Relaxed surfaces of ZnP2 (P43212)

Miller indices refer to the conventional cell with roughly a = 5.1 Å, c = 18.5 Å. A slab's termination, or an adsorbate's site, needn't be the most stable one. Unless it was free, the lattice is the bulk crystal's, which may come from another functional.

A (112) slab (64 P and 32 Zn atoms), relaxed in r2SCAN:
96
Lattice="7.1542 0 0 0 19.7725 0 0 0 26.0136" pbc="T T F"
P 3.681 13.724 6.838
P 7.075 13.736 7.03
P 0.005 3.901 7.301
P 3.202 19.704 7.339
P 3.659 3.876 7.437
P 5.343 5.004 7.531
Zn 1.855 14.902 7.533
P 4.01 9.94 7.56
P 1.694 7.316 7.859
Zn 1.051 0.351 7.986
P 5.295 14.532 8.016
Zn 6.205 10.19 8.163
Zn 2.875 11.904 8.188
Zn 5.397 16.798 8.213
Zn 4.285 1.762 8.303
P 0.467 12.026 8.302
P 6.706 2.063 8.388
Zn 1.82 5.028 8.411
P 3.413 8.287 8.812
P 0.11 18.055 8.807
P 3.57 18.127 8.762
P 0.007 8.176 8.947
P 1.856 16.766 8.897
Zn 5.251 6.827 9.037
Zn 5.327 13.947 10.338
P 0.001 12.454 10.398
P 0.087 2.533 10.503
P 3.598 2.484 10.525
P 1.831 3.831 10.529
P 3.485 12.459 10.474
P 6.712 18.531 10.921
P 0.428 8.618 11.039
Zn 1.851 15.722 11.044
Zn 4.324 18.673 10.976
Zn 2.812 8.766 11.081
P 5.288 5.891 11.275
P 1.748 13.408 11.362
Zn 5.41 3.564 11.612
Zn 6.407 10.56 11.635
Zn 0.745 0.617 11.73
P 4.013 10.695 11.697
P 3.134 0.759 11.767
P 0.022 16.774 12.115
P 7.041 6.802 12.188
P 5.42 15.418 12.182
P 3.68 16.723 12.165
P 3.53 6.827 12.251
Zn 1.718 5.293 12.361
Zn 1.718 12.717 13.653
P 3.68 1.287 13.849
P 5.42 2.592 13.832
P 3.53 11.183 13.763
P 7.041 11.208 13.825
P 0.022 1.236 13.899
P 3.134 17.252 14.247
P 4.013 7.315 14.317
Zn 0.745 17.393 14.284
Zn 6.407 7.45 14.378
Zn 5.41 14.446 14.402
P 1.748 4.602 14.652
P 5.288 12.119 14.738
Zn 2.812 9.245 14.933
Zn 1.851 2.288 14.97
P 0.428 9.392 14.975
Zn 4.324 19.109 15.038
P 6.712 19.252 15.093
P 3.485 5.551 15.54
P 1.831 14.179 15.485
P 0.087 15.477 15.511
P 3.598 15.527 15.489
P 0.001 5.556 15.615
Zn 5.327 4.063 15.675
Zn 5.251 11.183 16.976
P 1.856 1.244 17.117
P 0.007 9.834 17.067
P 3.413 9.723 17.202
P 0.11 19.727 17.207
P 3.57 19.656 17.252
Zn 1.82 12.982 17.603
P 6.706 15.947 17.626
P 0.467 5.984 17.712
Zn 4.285 16.248 17.711
Zn 5.397 1.212 17.8
Zn 2.875 6.106 17.825
Zn 6.205 7.82 17.85
P 5.295 3.478 17.998
Zn 1.051 17.66 18.028
P 1.694 10.694 18.155
Zn 1.855 3.109 18.48
P 4.01 8.07 18.453
P 5.343 13.006 18.482
P 3.659 14.134 18.577
P 0.005 14.11 18.713
P 3.202 18.078 18.674
P 7.075 4.274 18.983
P 3.681 4.286 19.176

A (111) slab (48 P and 24 Zn atoms), relaxed in r2SCAN:
72
Lattice="7.1542 0 0 3.5771 18.7767 0 0 0 24.2375" pbc="T T F"
P 3.925 13.187 7.334
P 5.22 9.823 7.424
P 3.566 6.258 7.458
P 1.782 7.438 7.532
P 7.223 6.356 7.645
Zn 6.251 13.099 7.699
P 6.983 10.967 8.042
P 6.77 2.24 8.093
P 3.676 11.053 8.337
Zn 5.319 7.621 8.375
Zn 8.867 9.676 8.426
Zn 4.639 2.811 8.698
Zn 7.765 4.277 8.755
P 3.099 4.58 8.796
P 3.594 14.794 8.822
P 7.123 14.931 8.944
Zn 8.99 16.341 8.98
Zn 5.363 18.286 9.448
P 5.338 15.974 9.605
P 3.691 0.817 9.838
P 7.159 0.941 9.823
P 9.031 18.332 10.2
Zn 6.479 11.555 10.286
P 4.103 11.571 10.413
P 5.388 6.683 10.656
Zn 2.84 13.509 10.66
P 7.648 13.579 10.654
P 3.662 5.37 10.809
P 1.757 8.844 10.801
P 7.155 5.361 10.855
Zn 1.84 6.619 11.635
P 3.503 9.84 11.62
P 7.159 9.861 11.722
P 3.152 1.732 11.82
Zn 0.737 1.923 11.868
Zn 5.33 15.97 12.041
Zn 5.329 8.446 12.198
Zn 4.315 3.717 12.369
P 6.73 3.909 12.416
P 7.161 14.557 12.516
P 3.504 14.576 12.617
Zn 8.993 17.798 12.602
P 0.084 0.27 13.428
P 3.577 0.279 13.382
P 8.913 15.573 13.437
P 7.646 10.837 13.584
Zn 2.839 10.908 13.576
P 5.387 17.734 13.582
P 4.105 12.845 13.823
P 1.879 6.085 14.038
Zn 6.481 12.863 13.953
P 3.584 4.699 14.414
P 7.27 4.823 14.399
P 5.337 8.443 14.634
Zn 5.365 6.132 14.79
Zn 1.835 8.076 15.258
P 7.122 9.485 15.295
P 6.676 1.061 15.44
P 3.593 9.624 15.415
Zn 4.187 1.363 15.482
Zn 1.062 2.829 15.54
Zn 8.869 14.741 15.812
P 3.677 13.363 15.9
Zn 5.318 16.796 15.862
P 3.192 3.4 16.144
P 6.984 13.451 16.197
Zn 6.253 11.318 16.54
P 7.222 18.06 16.59
P 8.936 16.979 16.705
P 5.22 14.594 16.815
P 3.565 18.161 16.78
P 3.927 11.23 16.903
